Relaxed point defects in SrMg11Pd (C2/m)

Each is one defect in a periodic cell, named by the atoms that it adds and removes. Nearby atoms may have rearranged, and its site needn't be the most stable one. Unless it was free, the lattice is the bulk crystal's, which may come from another functional.

One interstitial H atom (HMg33Pd3Sr3), relaxed in r2SCAN with the lattice free:
40
Lattice="-0.2161 7.2632 -7.2409 -0.4323 0 -14.4818 -8.4212 0 7.2732" pbc="T T T"
Mg -4.76 3.651 -14.462
Mg -1.888 3.651 -14.482
Mg -3.358 1.531 -12.821
Mg -6.261 5.737 -12.801
Mg -0.478 5.735 -12.827
Mg -3.195 4.798 -11.852
Mg -6.072 2.475 -11.843
Mg -8.982 4.787 -11.834
Mg -1.774 0.002 -10.852
Mg -3.237 2.47 -9.852
Mg -0.36 4.794 -9.86
Mg -6.088 4.787 -9.837
Mg -5.954 1.533 -8.876
Mg -8.809 5.737 -8.87
Mg -3.074 5.737 -8.882
Sr -3.108 0.002 -7.231
Mg -7.427 3.634 -7.215
Mg -4.544 3.618 -7.221
Mg -1.672 3.618 -7.241
Mg -6.045 1.531 -5.56
Mg -0.262 1.533 -5.586
Mg -3.142 5.737 -5.581
Mg -8.766 2.481 -4.593
Mg -2.979 2.47 -4.611
Mg -5.856 4.794 -4.602
Pd -7.319 0.002 -3.595
Mg -4.442 0.002 -3.61
Pd -1.556 0.002 -3.595
Mg -5.872 2.481 -2.596
Mg -0.144 2.475 -2.62
Mg -3.021 4.798 -2.611
Mg -8.593 1.531 -1.629
Mg -2.858 1.531 -1.641
Mg -5.738 5.735 -1.636
Sr -5.685 0.002 0.027
H -2.892 0.002 0.01
Sr -0.099 0.002 -0.008
Mg -7.211 3.634 0.026
Mg -7.103 0.002 3.646
Pd -4.228 0.002 3.614
